Relaxed crystal structures

CoIr4 (I4/m), relaxed in r2SCAN:
{"group": "I4/m", "cell": {"a": 5.992, "c": 3.801}, "sites": [["Co", "2a", 0, 0, 0], ["Ir", "8h", 0.2015, 0.397, 0]]}

W4Al (I4/m), relaxed in revTPSS:
{"group": "I4/m", "cell": {"a": 6.983, "c": 3.164}, "sites": [["Al", "2a", 0, 0, 0], ["W", "8h", 0.1942, 0.392, 0]]}

V4Tc (I4/m), relaxed in r2SCAN:
{"group": "I4/m", "cell": {"a": 6.706, "c": 2.967}, "sites": [["Tc", "2a", 0, 0, 0], ["V", "8h", 0.2023, 0.4039, 0]]}

V4Os (P42/m), relaxed in r2SCAN:
{"group": "P4_2/m", "cell": {"a": 10.641, "c": 4.753}, "sites": [["Os", "4j", 0.1002, 0.2001, 0], ["Os", "4j", 0.2998, 0.6001, 0], ["V", "2d", 0, 0.5, 0.5], ["V", "2e", 0, 0, 0.25], ["V", "8k", 0.1997, 0.4003, 0.2501], ["V", "4j", 0.249, -0.0015, 0], ["V", "4j", 0.6491, 0.7993, 0], ["V", "4j", 0.0508, 0.6021, 0], ["V", "4j", 0.451, 0.4014, 0], ["V", "4j", 0.8498, 0.1989, 0]]}
